Relaxed crystal structures

Cs2AgInBr6 (Fm-3m), relaxed in HSEsol:
{"group": "Fm-3m", "cell": {"a": 10.925}, "sites": [["Cs", "8c", 0.25, 0.25, 0.25], ["Ag", "4a", 0, 0, 0], ["In", "4b", 0.5, 0.5, 0.5], ["Br", "24e", 0.256, 0, 0]]}

Fr2AgInBr6 (Fm-3m), relaxed in HSEsol:
{"group": "Fm-3m", "cell": {"a": 10.965}, "sites": [["Fr", "8c", 0.25, 0.25, 0.25], ["Ag", "4a", 0, 0, 0], ["In", "4b", 0.5, 0.5, 0.5], ["Br", "24e", 0.2564, 0, 0]]}

Fr2AgGaF6 (Fm-3m), relaxed in HSEsol:
{"group": "Fm-3m", "cell": {"a": 8.828}, "sites": [["Fr", "8c", 0.25, 0.25, 0.25], ["Ag", "4a", 0, 0, 0], ["Ga", "4b", 0.5, 0.5, 0.5], ["F", "24e", 0.2847, 0, 0]]}

Fr2AgAlF6 (R-3m), relaxed in HSEsol:
{"group": "R-3m", "cell": {"a": 6.294, "c": 30.621}, "sites": [["Fr", "6c", 0, 0, 0.1277], ["Fr", "6c", 0, 0, 0.2808], ["Ag", "6c", 0, 0, 0.3998], ["Al", "3a", 0, 0, 0], ["Al", "3b", 0, 0, 0.5], ["F", "18h", 0.1347, -0.1347, 0.4653], ["F", "18h", 0.1974, -0.1974, 0.6327]]}

Fr2AgInF6 (Fm-3m), relaxed in HSEsol:
{"group": "Fm-3m", "cell": {"a": 9.067}, "sites": [["Fr", "8c", 0.25, 0.25, 0.25], ["Ag", "4a", 0, 0, 0], ["In", "4b", 0.5, 0.5, 0.5], ["F", "24e", 0.2714, 0, 0]]}

Fr2AgInF6 (Fm-3m), relaxed in r2SCANh:
{"group": "Fm-3m", "cell": {"a": 9.128}, "sites": [["Fr", "8c", 0.25, 0.25, 0.25], ["Ag", "4a", 0, 0, 0], ["In", "4b", 0.5, 0.5, 0.5], ["F", "24e", 0.2716, 0, 0]]}

Fr2CuAlF6 (C2/m), relaxed in HSEsol:
{"group": "C2/m", "cell": {"a": 10.71, "b": 6.327, "c": 5.657, "beta": 91.29}, "sites": [["Fr", "4i", 0.3392, 0, 0.7494], ["Cu", "2c", 0, 0, 0.5], ["Al", "2a", 0, 0, 0], ["F", "4i", 0.1157, 0, 0.2469], ["F", "8j", -0.0847, 0.2001, 0.1532]]}

Cs2Ag(BF4)F2 (P4/nbm), relaxed in HSEsol:
{"group": "P4/nbm", "origin": 1, "cell": {"a": 6.61, "c": 8.588}, "sites": [["Cs", "4g", 0, 0, 0.2241], ["Ag", "2c", 0, 0.5, 0], ["B", "2d", 0, 0.5, 0.5], ["F", "4e", 0.25, 0.25, 0], ["F", "8m", 0.1209, 0.6209, 0.4052]]}

Cs2AgInF6 (Fm-3m), relaxed in HSEsol:
{"group": "Fm-3m", "cell": {"a": 8.994}, "sites": [["Cs", "8c", 0.25, 0.25, 0.25], ["Ag", "4a", 0, 0, 0], ["In", "4b", 0.5, 0.5, 0.5], ["F", "24e", 0.2701, 0, 0]]}
